Relaxed surfaces of NdHf3S6 (I41/amd)

Miller indices refer to the conventional cell with roughly a = 7.5 Å, c = 31.5 Å. A slab's termination, or an adsorbate's site, needn't be the most stable one. Unless it was free, the lattice is the bulk crystal's, which may come from another functional.

A (001) slab (12 Hf, 4 Nd and 24 S atoms), relaxed in r2SCAN+rVV10:
40
Lattice="7.4923 0 0 0 7.4923 0 0 0 28.8647" pbc="T T F"
S 0 3.97 7.739
S 0 7.268 7.739
S 3.746 3.901 7.897
S 3.746 7.338 7.897
Hf 1.892 5.619 8.139
Hf 5.6 5.619 8.139
S 1.974 1.873 10.405
S 5.518 1.873 10.405
Hf 3.746 0.161 10.524
Hf 3.746 3.585 10.524
Nd 0 0.034 10.552
Nd 0 3.712 10.552
S 2.077 5.619 10.609
S 5.415 5.619 10.609
S 3.746 0.101 13.064
Hf 1.933 1.873 13.063
Hf 5.56 1.873 13.063
S 3.746 3.645 13.064
S 0 0.062 13.278
S 0 3.685 13.278
S 1.812 1.873 15.587
S 5.681 1.873 15.587
Hf 0 3.806 15.802
S 1.772 5.619 15.801
S 5.72 5.619 15.801
Hf 0 7.433 15.802
Nd 1.839 1.873 18.313
Nd 5.653 1.873 18.313
S 3.746 3.951 18.256
Hf 1.712 5.619 18.341
Hf 5.78 5.619 18.341
S 3.746 7.288 18.256
S 0 3.847 18.46
S 0 7.391 18.46
Hf 3.746 3.766 20.726
Hf 3.746 7.473 20.726
S 2.028 5.619 20.968
S 5.465 5.619 20.968
S 2.097 1.873 21.126
S 5.395 1.873 21.126
